Relaxed surfaces of La2Ti3O9 (C2/m)

Miller indices refer to the conventional cell with roughly a = 16.5 Å, b = 5.5 Å, c = 9.6 Å, beta = 125.0°. A slab's termination, or an adsorbate's site, needn't be the most stable one. Unless it was free, the lattice is the bulk crystal's, which may come from another functional.

A (40-1) slab (16 La, 72 O and 24 Ti atoms), relaxed in RPBE with the first 66 atoms held:
112
Lattice="5.5397 0 0 0 32.1256 0 0 0 23.8276" pbc="T T F"
O 0 5.359 5.76
La 2.77 4.112 6.775
O 0 8.287 6.769
O 2.77 24.601 6.755
O 0 11.457 6.909
Ti 0 6.485 7.079
O 1.435 14.414 7.082
O 4.104 14.414 7.082
O 1.283 30.563 7.091
O 4.257 30.563 7.091
Ti 2.77 22.831 7.225
O 2.77 27.97 7.174
O 1.399 2.488 7.63
O 4.14 2.488 7.63
Ti 0 9.943 7.736
O 1.494 18.404 7.669
O 4.045 18.404 7.669
Ti 2.77 26.261 7.713
La 2.77 12.728 7.754
La 0 28.615 7.988
La 0 0.162 8.117
O 1.422 5.773 8.141
O 4.117 5.773 8.141
O 1.408 22.14 8.062
O 4.131 22.14 8.062
Ti 2.77 30.435 8.131
Ti 0 14.516 8.202
La 2.77 16.498 8.265
O 2.77 0.11 8.552
O 0 16.234 8.605
Ti 0 18.205 8.675
O 1.365 26.347 8.857
O 4.175 26.347 8.857
Ti 2.77 1.929 8.991
O 1.382 10.166 8.963
O 4.158 10.166 8.963
La 0 3.881 9.313
La 2.77 19.944 9.313
O 2.77 3.868 9.419
O 0 19.931 9.419
Ti 2.77 6.001 9.612
O 1.423 13.733 9.58
O 4.116 13.733 9.58
Ti 0 22.064 9.612
O 1.347 29.796 9.58
O 4.193 29.796 9.58
O 2.77 7.795 10.156
Ti 2.77 9.687 10.24
O 0 23.858 10.156
Ti 0 25.75 10.24
O 1.319 1.753 10.264
O 4.22 1.753 10.264
O 1.451 17.816 10.264
O 4.089 17.816 10.264
La 0 11.688 10.664
O 2.77 11.688 10.664
O 0 27.751 10.664
La 2.77 27.751 10.664
O 1.451 5.56 11.064
O 4.089 5.56 11.064
Ti 2.77 13.689 11.088
O 1.319 21.623 11.064
O 4.22 21.623 11.064
Ti 0 29.752 11.088
O 2.77 15.581 11.172
O 0 31.644 11.172
Ti 2.77 17.427 11.492
Ti 0 1.276 11.584
O 1.425 25.9 11.604
O 4.114 25.9 11.604
O 0 3.435 11.826
O 1.343 9.839 11.785
O 4.196 9.839 11.785
O 2.77 19.47 11.807
La 2.77 3.554 11.978
La 0 19.553 11.976
Ti 0 5.372 12.342
O 1.373 29.276 12.385
O 4.166 29.276 12.385
O 1.413 13.073 12.47
O 4.127 13.073 12.47
Ti 2.77 21.22 12.6
O 2.77 23.229 12.646
O 0 7.212 12.747
Ti 2.77 24.962 12.985
O 1.337 1.538 13.131
O 4.203 1.538 13.131
Ti 0 9.001 13.139
La 0 22.955 13.119
O 1.353 17.425 13.167
O 4.187 17.425 13.167
La 2.77 10.949 13.346
La 2.77 7.143 13.461
La 0 26.837 13.476
Ti 0 13.285 13.63
O 1.294 21.056 13.64
O 4.245 21.056 13.64
Ti 2.77 29.521 13.597
O 1.36 4.82 13.689
O 4.18 4.82 13.689
Ti 0 16.74 14.01
O 1.32 25.08 14.083
O 4.219 25.08 14.083
Ti 2.77 0.858 14.168
O 1.474 8.9 14.225
O 4.066 8.9 14.225
O 0 11.706 14.401
O 2.77 28.014 14.444
La 0 3.1 14.496
O 0 14.969 14.504
O 2.77 31.179 14.525
O 2.77 2.002 15.481

A (40-1) slab with H added as an adsorbate (1 H, 16 La, 72 O and 24 Ti atoms, net moment 0.6 μB), relaxed in RPBE with the first 66 atoms held:
113
Lattice="5.5397 0 0 0 32.1256 0 0 0 23.8276" pbc="T T F"
O 0 5.359 5.76
La 2.77 4.112 6.775
O 0 8.287 6.769
O 2.77 24.601 6.755
O 0 11.457 6.909
Ti 0 6.485 7.079
O 1.435 14.414 7.082
O 4.104 14.414 7.082
O 1.283 30.563 7.091
O 4.257 30.563 7.091
Ti 2.77 22.831 7.225
O 2.77 27.97 7.174
O 1.399 2.488 7.63
O 4.14 2.488 7.63
Ti 0 9.943 7.736
O 1.494 18.404 7.669
O 4.045 18.404 7.669
Ti 2.77 26.261 7.713
La 2.77 12.728 7.754
La 0 28.615 7.988
La 0 0.162 8.117
O 1.422 5.773 8.141
O 4.117 5.773 8.141
O 1.408 22.14 8.062
O 4.131 22.14 8.062
Ti 2.77 30.435 8.131
Ti 0 14.516 8.202
La 2.77 16.498 8.265
O 2.77 0.11 8.552
O 0 16.234 8.605
Ti 0 18.205 8.675
O 1.365 26.347 8.857
O 4.175 26.347 8.857
Ti 2.77 1.929 8.991
O 1.382 10.166 8.963
O 4.158 10.166 8.963
La 0 3.881 9.313
La 2.77 19.944 9.313
O 2.77 3.868 9.419
O 0 19.931 9.419
Ti 2.77 6.001 9.612
O 1.423 13.733 9.58
O 4.116 13.733 9.58
Ti 0 22.064 9.612
O 1.347 29.796 9.58
O 4.193 29.796 9.58
O 2.77 7.795 10.156
Ti 2.77 9.687 10.24
O 0 23.858 10.156
Ti 0 25.75 10.24
O 1.319 1.753 10.264
O 4.22 1.753 10.264
O 1.451 17.816 10.264
O 4.089 17.816 10.264
La 0 11.688 10.664
O 2.77 11.688 10.664
O 0 27.751 10.664
La 2.77 27.751 10.664
O 1.451 5.56 11.064
O 4.089 5.56 11.064
Ti 2.77 13.689 11.088
O 1.319 21.623 11.064
O 4.22 21.623 11.064
Ti 0 29.752 11.088
O 2.77 15.581 11.172
O 0 31.644 11.172
Ti 2.775 17.389 11.524
Ti 0.026 1.317 11.568
O 1.304 25.747 11.604
O 3.987 25.967 11.609
O 5.492 3.408 11.765
O 2.822 19.507 11.781
O 1.823 9.429 11.884
O 4.586 10.038 11.928
La 0.003 19.356 11.864
La 2.864 3.514 11.975
O 4.139 29.372 12.284
O 4.121 13.24 12.364
Ti 0.022 5.32 12.478
Ti 2.854 21.263 12.481
O 1.309 12.857 12.648
O 1.42 29.015 12.586
La 2.711 7.24 12.721
O 2.433 23.266 12.836
O 0.303 7.177 12.948
La 0.013 23.004 12.862
O 1.39 1.499 13.037
Ti 2.825 25.041 13.015
O 1.364 17.527 13.107
O 4.191 17.507 13.109
O 4.208 1.584 13.344
Ti 5.486 9.03 13.294
La 2.846 11.029 13.531
La 5.496 26.997 13.465
O 1.436 4.649 13.628
O 4.268 4.776 13.691
Ti 5.368 13.383 13.709
O 1.266 20.858 13.663
O 4.167 21.212 13.659
Ti 2.914 29.511 13.668
O 4.491 24.854 13.864
Ti 0.01 16.818 14.004
O 3.835 8.73 14.072
Ti 2.698 0.861 14.204
O 1.776 25.823 14.211
O 1.036 9.799 14.427
O 0.003 15.073 14.498
O 2.759 31.183 14.498
La 0.208 3.022 14.62
H 1.451 20.634 14.586
O 3.6 28.233 14.617
O 4.688 12.143 14.722
O 2.177 1.918 15.533

A (40-1) slab with H added as an adsorbate (1 H, 16 La, 72 O and 24 Ti atoms, net moment 0.6 μB), relaxed in RPBE with the first 66 atoms held:
113
Lattice="5.5397 0 0 0 32.1256 0 0 0 23.8276" pbc="T T F"
O 0 5.359 5.76
La 2.77 4.112 6.775
O 0 8.287 6.769
O 2.77 24.601 6.755
O 0 11.457 6.909
Ti 0 6.485 7.079
O 1.435 14.414 7.082
O 4.104 14.414 7.082
O 1.283 30.563 7.091
O 4.257 30.563 7.091
Ti 2.77 22.831 7.225
O 2.77 27.97 7.174
O 1.399 2.488 7.63
O 4.14 2.488 7.63
Ti 0 9.943 7.736
O 1.494 18.404 7.669
O 4.045 18.404 7.669
Ti 2.77 26.261 7.713
La 2.77 12.728 7.754
La 0 28.615 7.988
La 0 0.162 8.117
O 1.422 5.773 8.141
O 4.117 5.773 8.141
O 1.408 22.14 8.062
O 4.131 22.14 8.062
Ti 2.77 30.435 8.131
Ti 0 14.516 8.202
La 2.77 16.498 8.265
O 2.77 0.11 8.552
O 0 16.234 8.605
Ti 0 18.205 8.675
O 1.365 26.347 8.857
O 4.175 26.347 8.857
Ti 2.77 1.929 8.991
O 1.382 10.166 8.963
O 4.158 10.166 8.963
La 0 3.881 9.313
La 2.77 19.944 9.313
O 2.77 3.868 9.419
O 0 19.931 9.419
Ti 2.77 6.001 9.612
O 1.423 13.733 9.58
O 4.116 13.733 9.58
Ti 0 22.064 9.612
O 1.347 29.796 9.58
O 4.193 29.796 9.58
O 2.77 7.795 10.156
Ti 2.77 9.687 10.24
O 0 23.858 10.156
Ti 0 25.75 10.24
O 1.319 1.753 10.264
O 4.22 1.753 10.264
O 1.451 17.816 10.264
O 4.089 17.816 10.264
La 0 11.688 10.664
O 2.77 11.688 10.664
O 0 27.751 10.664
La 2.77 27.751 10.664
O 1.451 5.56 11.064
O 4.089 5.56 11.064
Ti 2.77 13.689 11.088
O 1.319 21.623 11.064
O 4.22 21.623 11.064
Ti 0 29.752 11.088
O 2.77 15.581 11.172
O 0 31.644 11.172
Ti 2.759 17.414 11.494
Ti 5.514 1.344 11.558
O 1.323 25.791 11.634
O 3.999 25.942 11.597
O 0.055 3.405 11.778
O 2.821 19.467 11.785
O 3.727 9.429 11.889
O 0.966 10.027 11.913
La 5.475 19.451 11.913
La 2.679 3.524 11.973
O 1.416 13.218 12.365
O 4.178 29.237 12.414
Ti 5.516 5.34 12.46
Ti 2.674 21.17 12.616
O 1.446 29.098 12.605
La 2.822 7.246 12.719
O 4.234 12.857 12.67
La 5.479 22.81 12.928
O 2.415 23.304 12.939
O 5.229 7.183 12.954
Ti 2.865 25.036 13.015
O 4.156 1.53 13.06
O 1.352 17.481 13.135
O 4.189 17.478 13.171
Ti 0.051 9.041 13.283
O 1.354 1.602 13.385
La 5.535 26.935 13.37
La 2.693 11.038 13.526
O 4.104 4.659 13.625
O 1.194 20.833 13.583
O 1.271 4.793 13.691
Ti 0.181 13.403 13.709
O 4.127 21.108 13.677
Ti 2.885 29.525 13.669
O 4.522 24.904 13.879
O 1.704 8.739 14.067
Ti 0.015 16.879 14.069
Ti 2.87 0.899 14.218
O 1.951 26.092 14.21
O 4.526 9.843 14.418
O 2.87 31.166 14.441
O 0.028 15.122 14.479
La 5.359 3.07 14.619
O 0.865 12.191 14.748
H 2.835 27.315 14.818
O 3.387 28.167 14.853
O 3.372 1.924 15.563

A (40-1) slab (16 La, 72 O and 24 Ti atoms), relaxed in RPBE with the first 66 atoms held:
112
Lattice="5.5397 0 0 0 32.1256 0 0 0 23.8276" pbc="T T F"
O 0 5.359 5.76
La 2.77 4.112 6.775
O 0 8.287 6.769
O 2.77 24.601 6.755
O 0 11.457 6.909
Ti 0 6.485 7.079
O 1.435 14.414 7.082
O 4.104 14.414 7.082
O 1.283 30.563 7.091
O 4.257 30.563 7.091
Ti 2.77 22.831 7.225
O 2.77 27.97 7.174
O 1.399 2.488 7.63
O 4.14 2.488 7.63
Ti 0 9.943 7.736
O 1.494 18.404 7.669
O 4.045 18.404 7.669
Ti 2.77 26.261 7.713
La 2.77 12.728 7.754
La 0 28.615 7.988
La 0 0.162 8.117
O 1.422 5.773 8.141
O 4.117 5.773 8.141
O 1.408 22.14 8.062
O 4.131 22.14 8.062
Ti 2.77 30.435 8.131
Ti 0 14.516 8.202
La 2.77 16.498 8.265
O 2.77 0.11 8.552
O 0 16.234 8.605
Ti 0 18.205 8.675
O 1.365 26.347 8.857
O 4.175 26.347 8.857
Ti 2.77 1.929 8.991
O 1.382 10.166 8.963
O 4.158 10.166 8.963
La 0 3.881 9.313
La 2.77 19.944 9.313
O 2.77 3.868 9.419
O 0 19.931 9.419
Ti 2.77 6.001 9.612
O 1.423 13.733 9.58
O 4.116 13.733 9.58
Ti 0 22.064 9.612
O 1.347 29.796 9.58
O 4.193 29.796 9.58
O 2.77 7.795 10.156
Ti 2.77 9.687 10.24
O 0 23.858 10.156
Ti 0 25.75 10.24
O 1.319 1.753 10.264
O 4.22 1.753 10.264
O 1.451 17.816 10.264
O 4.089 17.816 10.264
La 0 11.688 10.664
O 2.77 11.688 10.664
O 0 27.751 10.664
La 2.77 27.751 10.664
O 1.451 5.56 11.064
O 4.089 5.56 11.064
Ti 2.77 13.689 11.088
O 1.319 21.623 11.064
O 4.22 21.623 11.064
Ti 0 29.752 11.088
O 2.77 15.581 11.172
O 0 31.644 11.172
Ti 2.757 17.435 11.495
Ti 0.024 1.301 11.573
O 1.331 25.781 11.58
O 3.999 25.958 11.589
O 5.489 3.414 11.751
O 2.812 19.475 11.767
O 1.801 9.423 11.879
O 4.559 10.003 11.889
La 5.467 19.503 11.947
La 2.869 3.517 11.977
O 4.119 29.411 12.268
O 4.123 13.202 12.362
Ti 0.026 5.315 12.489
Ti 2.669 21.198 12.632
O 1.394 29.058 12.558
La 2.709 7.262 12.713
O 1.3 12.846 12.667
O 2.412 23.24 12.882
O 1.389 1.498 13.026
O 0.305 7.171 12.964
La 5.477 22.871 12.987
Ti 2.797 25.008 13.001
O 1.361 17.467 13.144
O 4.195 17.495 13.174
O 4.22 1.574 13.322
Ti 5.48 9.035 13.274
La 2.844 11.047 13.523
La 5.481 26.94 13.47
O 1.434 4.636 13.628
O 1.207 20.82 13.601
Ti 2.889 29.524 13.648
O 4.271 4.763 13.693
Ti 5.357 13.402 13.709
O 4.152 21.087 13.657
O 4.453 24.864 13.87
O 3.825 8.741 14.062
Ti 0.012 16.879 14.067
Ti 2.705 0.859 14.192
O 1.751 25.802 14.202
O 1.001 9.843 14.404
O 5.525 15.114 14.473
O 2.749 31.199 14.506
La 0.212 3.009 14.626
O 3.547 28.236 14.588
O 4.666 12.187 14.744
O 2.188 1.927 15.516
